Relaxed crystal structures

La3SiPI2 (P21/m), relaxed in r2SCAN+rVV10:
{"group": "P2_1/m", "cell": {"a": 7.607, "b": 4.39, "c": 14.692, "beta": 99.92}, "sites": [["La", "2e", 0.2467, 0.25, 0.0011], ["La", "2e", 0.9938, 0.25, 0.2344], ["La", "2e", 0.5041, 0.25, 0.764], ["Si", "2e", 0.6267, 0.25, 0.1241], ["P", "2e", 0.8764, 0.25, 0.8745], ["I", "2e", 0.3751, 0.25, 0.3814], ["I", "2e", 0.1208, 0.25, 0.6192]]}

Ac4SiP2Se (P4/mmm), relaxed in r2SCAN+rVV10:
{"group": "P4/mmm", "cell": {"a": 6.338, "c": 6.337}, "sites": [["Ac", "2f", 0, 0.5, 0], ["Ac", "1b", 0, 0, 0.5], ["Ac", "1d", 0.5, 0.5, 0.5], ["Si", "1a", 0, 0, 0], ["Se", "1c", 0.5, 0.5, 0], ["P", "2e", 0, 0.5, 0.5]]}

TiTaCo2SiP (P-4m2), relaxed in r2SCAN+rVV10:
{"group": "P-4m2", "cell": {"a": 3.886, "c": 5.499}, "sites": [["Ta", "1a", 0, 0, 0], ["Si", "1b", 0.5, 0.5, 0], ["Ti", "1c", 0.5, 0.5, 0.5], ["P", "1d", 0, 0, 0.5], ["Co", "2g", 0, 0.5, 0.2567]]}

TiTa2Co3Si2P (Imm2), relaxed in r2SCAN+rVV10:
{"group": "Imm2", "cell": {"a": 3.914, "b": 11.725, "c": 5.525}, "sites": [["Ti", "2a", 0, 0, 0], ["Ta", "4d", 0, 0.3319, 0.0065], ["P", "2a", 0, 0, 0.5026], ["Si", "4d", 0, 0.3358, 0.5054], ["Co", "2b", 0, 0.5, 0.2489], ["Co", "4d", 0, 0.1643, 0.2573]]}

LaCo4Si3P9 (R3), relaxed in r2SCAN+rVV10:
{"group": "R3", "cell": {"a": 11.071, "c": 6.766}, "sites": [["La", "3a", 0, 0, 0.0032], ["Co", "3a", 0, 0, 0.5065], ["Co", "9b", 0.8273, 0.6642, 0.1644], ["Si", "9b", 0.0654, 0.7763, 0.1336], ["P", "9b", 0.9307, 0.2171, 0.8642], ["P", "9b", 0.1692, 0.9853, 0.3358], ["P", "9b", 0.8306, 0.015, 0.6699]]}

ThFe2Co2Si2P10 (C2/m), relaxed in r2SCAN+rVV10:
{"group": "C2/m", "cell": {"a": 11.017, "b": 7.877, "c": 7.739, "beta": 135.17}, "sites": [["Th", "2a", 0, 0, 0], ["Co", "4e", 0.25, 0.25, 0], ["Fe", "4f", 0.25, 0.25, 0.5], ["Si", "4i", 0.3598, 0, 0.208], ["P", "4i", 0.346, 0, 0.499], ["P", "8j", 0.1511, 0.3521, 0.1503], ["P", "8j", 0, 0.1556, 0.6487]]}
